Relaxed surfaces of ScS16Ta24As16 (Pm)

Miller indices refer to the conventional cell with roughly a = 11.7 Å, b = 6.7 Å, c = 13.8 Å, beta = 106.3°. A slab's termination, or an adsorbate's site, needn't be the most stable one. Unless it was free, the lattice is the bulk crystal's, which may come from another functional.

A (100) slab (16 As, 16 S, 1 Sc and 24 Ta atoms), relaxed in r2SCAN with the first 22 atoms held:
57
Lattice="6.7412 0 0 0 13.8526 0 0 0 25.7043" pbc="T T F"
As 0 6.959 10.712
As 3.371 6.96 10.715
Ta 1.683 1.658 11.238
Ta 5.059 1.658 11.238
As 0 3.637 11.661
As 3.371 3.633 11.657
Ta 0 9.208 12.079
Ta 3.371 9.208 12.083
S 0 0.457 12.583
S 3.371 0.459 12.576
S 1.686 10.933 12.586
S 5.055 10.933 12.586
Ta 0 5.829 13.059
Ta 3.371 5.825 13.059
As 1.687 7.759 13.505
As 5.054 7.759 13.505
Ta 0 2.474 14.007
Ta 3.371 2.479 13.997
As 1.682 4.433 14.475
As 5.059 4.433 14.475
Ta 1.707 10.007 14.873
Ta 5.034 10.007 14.873
As 1.684 6.449 7.74
As 5.058 6.449 7.74
Ta 0 4.517 7.869
Ta 3.371 4.519 7.869
As 1.686 2.757 8.604
As 5.055 2.757 8.604
Ta 0 0.878 8.944
Ta 3.371 0.874 8.945
Ta 1.683 8.402 9.467
Ta 5.058 8.402 9.467
S 0 10.139 9.691
S 3.371 10.134 9.685
S 1.684 13.3 9.874
S 5.057 13.3 9.874
Ta 1.685 5.06 10.114
Ta 5.056 5.06 10.114
S 3.371 11.881 15.135
S 0 11.863 15.164
S 1.705 1.294 15.414
S 5.036 1.294 15.414
Ta 1.688 6.637 15.852
Ta 5.053 6.637 15.852
As 0 8.582 16.469
As 3.371 8.622 16.527
Ta 1.722 3.351 16.837
Ta 5.02 3.351 16.837
Sc 0 0.208 16.919
Ta 3.371 11.034 17.248
Ta 0 10.926 17.285
As 0 5.344 17.37
As 3.371 5.389 17.372
S 3.371 2.239 18.192
S 0 2.24 18.263
S 1.65 12.36 18.308
S 5.091 12.36 18.308

A (10-1) slab (32 As, 32 S, 2 Sc and 48 Ta atoms), relaxed in r2SCAN with the first 58 atoms held:
114
Lattice="6.7412 0 0 0 15.415 0 0 0 34.2043" pbc="T T F"
Sc 0 9.614 11.684
As 0 3.296 12.51
As 3.371 3.294 12.513
Ta 1.683 5.309 12.574
Ta 5.059 5.309 12.574
Ta 0 0.814 13.301
Ta 3.371 0.811 13.298
As 1.682 14.241 13.259
As 5.059 14.241 13.259
S 3.371 9.925 14.131
Ta 1.699 11.743 14.059
Ta 5.042 11.743 14.059
S 0 6.138 14.178
S 3.371 6.135 14.176
S 0 9.896 14.163
As 1.687 1.815 15.01
As 5.054 1.815 15.01
Ta 0 3.847 15.083
Ta 3.371 3.844 15.086
As 0 12.76 15.783
As 3.371 12.768 15.79
Ta 1.682 14.753 15.812
Ta 5.059 14.753 15.812
S 1.689 8.453 16.65
S 5.052 8.453 16.65
Ta 0 10.253 16.602
Ta 3.371 10.259 16.575
S 1.686 4.663 16.685
S 5.055 4.663 16.685
As 3.371 0.342 17.521
As 0 0.354 17.519
Ta 1.707 2.365 17.583
Ta 5.034 2.365 17.583
As 1.688 11.306 18.312
As 5.054 11.306 18.312
Ta 0 13.292 18.34
Ta 3.371 13.289 18.342
S 0 6.984 19.138
S 3.371 6.99 19.135
Ta 1.683 8.787 19.087
Ta 5.059 8.787 19.087
S 0 3.2 19.192
S 3.371 3.202 19.194
Ta 0 0.864 20.081
Ta 3.371 0.9 20.075
As 1.691 14.291 20.06
As 5.05 14.291 20.06
As 0 9.838 20.816
As 3.371 9.839 20.811
Ta 1.686 11.816 20.862
Ta 5.055 11.816 20.862
S 1.721 5.516 21.637
S 5.021 5.516 21.637
Ta 0 7.334 21.582
Ta 3.371 7.345 21.579
S 1.687 1.719 21.716
S 5.054 1.719 21.716
Sc 0 3.713 21.753
As 0 5.956 7.285
As 3.371 6.017 7.322
Ta 1.62 7.86 7.81
Ta 5.121 7.86 7.81
As 1.691 1.708 8.094
As 5.05 1.708 8.094
Ta 3.371 3.624 8.434
Ta 0 3.598 8.46
S 3.371 9.127 8.909
S 0 12.959 8.969
S 3.371 12.969 8.96
S 0 9.138 9.087
Ta 1.681 14.718 9.166
Ta 5.061 14.718 9.166
Ta 0 6.723 9.93
Ta 3.371 6.76 9.927
As 1.693 4.739 10.014
As 5.048 4.739 10.014
As 0 0.317 10.771
As 3.371 0.319 10.765
Ta 1.685 2.304 10.752
Ta 5.056 2.304 10.752
Ta 0 13.247 11.505
Ta 3.371 13.256 11.496
S 1.692 7.614 11.605
S 5.049 7.614 11.605
S 1.721 11.424 11.552
S 5.02 11.424 11.552
As 0 12.817 22.608
As 3.371 12.808 22.621
Ta 1.682 14.817 22.618
Ta 5.059 14.817 22.618
As 1.67 8.347 23.294
As 5.071 8.347 23.294
Ta 3.371 10.32 23.391
Ta 0 10.361 23.376
S 3.371 3.962 24.041
S 0 0.241 24.219
S 3.371 0.237 24.223
S 0 4.002 24.243
Ta 1.716 5.873 24.152
Ta 5.026 5.873 24.152
Ta 0 13.431 25.188
Ta 3.371 13.448 25.221
As 1.679 11.289 25.254
As 5.062 11.289 25.254
Ta 1.994 8.842 25.699
Ta 4.747 8.842 25.699
As 0 7.026 26.053
As 3.371 6.726 26.177
Ta 3.371 4.31 26.349
Ta 0 4.55 26.508
S 1.677 14.149 26.745
S 5.064 14.149 26.745
S 1.672 3.504 27.737
S 5.069 3.504 27.737
